Relaxed structures from a DFT study of interstitial O in amorphous In-Zn oxide (In:Zn = 2:1)

They can include metastable forms and reference structures, such as a clean host or a free molecule. Learned potentials proposed many of the starting structures, and made any amorphous part.

A periodic cell (In48O97Zn24, charge -2), relaxed in HSE06:
169
Lattice="12.9793 0 0 0 12.9793 0 0 0 12.9793" pbc="T T T"
O 10.555 5.109 0.021
O 1.471 10.087 0.023
In 7.376 1.615 0.243
O 0.758 4.423 0.251
Zn 10.29 3.233 0.446
In 4.341 7.562 0.44
O 0.436 1.756 0.497
O 4.785 5.544 0.536
O 2.301 6.897 0.508
In 10.357 8.611 0.641
In 12.558 10.946 0.571
O 10.891 12.442 0.689
Zn 7.684 6.792 0.761
O 12.117 7.101 0.826
Zn 7.184 9.922 0.788
O 5.298 1.371 0.92
In 2.749 4.811 0.929
O 9.024 10.438 0.871
O 8.463 3.129 1.049
O 6.322 8.181 1.017
O 3.985 9.569 1.083
Zn 1.928 0.5 1.27
In 5.65 12.316 1.638
O 7.686 0.163 1.762
Zn 0.848 7.093 1.82
O 11.55 9.723 1.948
In 0.393 3.207 2.008
O 9.323 7.281 1.958
O 0.8 11.924 2.02
In 10.865 5.819 2.146
In 2.34 10.418 2.051
O 3.545 12.254 2.148
O 11.281 3.723 2.194
In 9.583 12.086 2.314
O 3.92 4.002 2.533
O 7.208 5.759 2.497
O 2.166 1.948 2.603
O 6.428 10.58 2.637
Zn 8.15 4.022 2.7
O 1.152 5.22 2.656
In 4.253 1.997 2.78
In 5.223 5.519 2.783
In 5.113 8.995 2.845
O 3.995 7.211 2.887
O 1.251 8.717 2.989
O 9.619 1.194 3.503
Zn 12.822 12.761 3.534
O 5.494 0.445 3.607
O 12.753 1.861 3.59
O 11.918 6.876 3.681
In 12.187 8.961 3.68
O 11.172 11.847 3.796
In 7.538 0.965 3.896
In 8.3 7.059 3.886
O 9.45 5.166 3.972
O 3.594 10.095 3.96
Zn 3.835 12.237 4.039
In 10.919 2.667 4.059
O 7.21 3.02 4.065
O 8.425 11.875 4.114
Zn 2.641 8.033 4.268
O 6.434 8.207 4.3
In 0.4 5.625 4.538
O 9.095 8.925 4.545
In 7.39 10.16 4.513
O 5.386 5.06 4.833
In 1.472 2.056 4.852
O 3.656 2.116 4.882
O 1.08 0.013 5.012
O 11.875 4.23 5.137
In 10.01 12.648 5.323
O 1.669 4.17 5.393
Zn 7.301 4.361 5.424
In 3.735 4.094 5.663
O 1.34 7.14 5.679
O 12.046 9.357 5.658
O 7.605 6.284 5.842
In 5.542 6.929 5.925
O 3.833 8.127 5.865
O 3.56 12.249 5.907
O 10.75 1.544 6.009
In 10.298 5.201 6.013
O 8.062 0.704 6.064
In 4.011 10.191 6.128
O 6.205 10.705 6.15
In 10.08 9.251 6.33
Zn 4.218 1.095 6.448
O 10.145 7.132 6.764
Zn 0.465 8.621 6.751
In 1.434 12.093 6.782
O 8.73 4.033 6.913
O 9.96 11.277 6.909
O 1.869 10.061 7.015
O 0.809 2.305 7.109
O 4.215 5.608 7.076
Zn 2.701 6.839 7.14
Zn 6.909 12.523 7.069
In 9.136 2.035 7.313
Zn 0.6 4.271 7.262
Zn 12.125 1.383 7.392
O 3.597 2.845 7.383
Zn 8.036 7.194 7.532
O 5.429 0.594 7.832
O 11.702 4.974 7.817
O 6.005 7.681 7.837
O 8.461 9.138 7.789
O 12.672 12.568 7.824
In 6.471 9.743 8.152
O 4.41 10.365 8.243
O 1.903 5.191 8.402
O 2.522 12.841 8.443
O 12.903 7.885 8.497
In 11.004 6.944 8.631
In 2.185 1.897 8.711
O 10.844 2.083 8.746
O 7.287 11.597 8.748
O 6.243 3.869 8.774
In 4.117 4.369 8.799
Zn 8.019 4.557 8.86
O 2.884 7.825 8.918
In 9.37 11.063 8.886
O 8.096 1.443 8.996
In 2.443 9.844 9.089
In 4.368 12.264 9.185
O 8.632 6.499 9.282
O 10.451 8.975 9.44
In 6.103 1.918 9.451
Zn 1.226 6.624 9.47
In 11.382 3.919 9.653
In 4.849 7.586 9.758
O 3.876 2.423 9.941
O 0.651 10.541 9.877
In 12.738 12.565 9.863
O 0.745 1.529 10.156
O 9.302 3.853 10.202
O 6.422 8.883 10.176
O 10.556 12.386 10.153
In 9.571 1.466 10.447
O 4.592 5.638 10.382
In 8.469 8.48 10.374
In 12.294 9.071 10.408
O 11.119 6.072 10.489
O 5.496 0.212 10.65
O 0.121 4.293 10.682
O 3.373 11.003 10.656
O 8.507 10.573 10.824
Zn 7.004 11.946 11.048
O 0.563 7.481 11.13
In 9.259 5.623 11.428
O 3.885 8.39 11.547
O 6.21 2.663 11.644
O 8.359 0.32 11.828
In 1.162 2.824 11.787
In 5.652 4.637 11.846
Zn 1.933 11.718 11.799
O 10.853 2.149 11.921
O 0.01 12.312 11.908
In 4.263 1.596 11.982
O 11.33 9.872 12.125
Zn 4.507 10.22 12.097
In 9.805 11.532 12.103
O 7.364 5.652 12.19
In 12.49 5.785 12.155
O 9.098 7.705 12.174
Zn 1.923 8.363 12.197
O 3.127 3.334 12.44
O 2.761 0.317 12.497
Zn 11.957 0.817 12.738
O 6.05 11.212 12.738
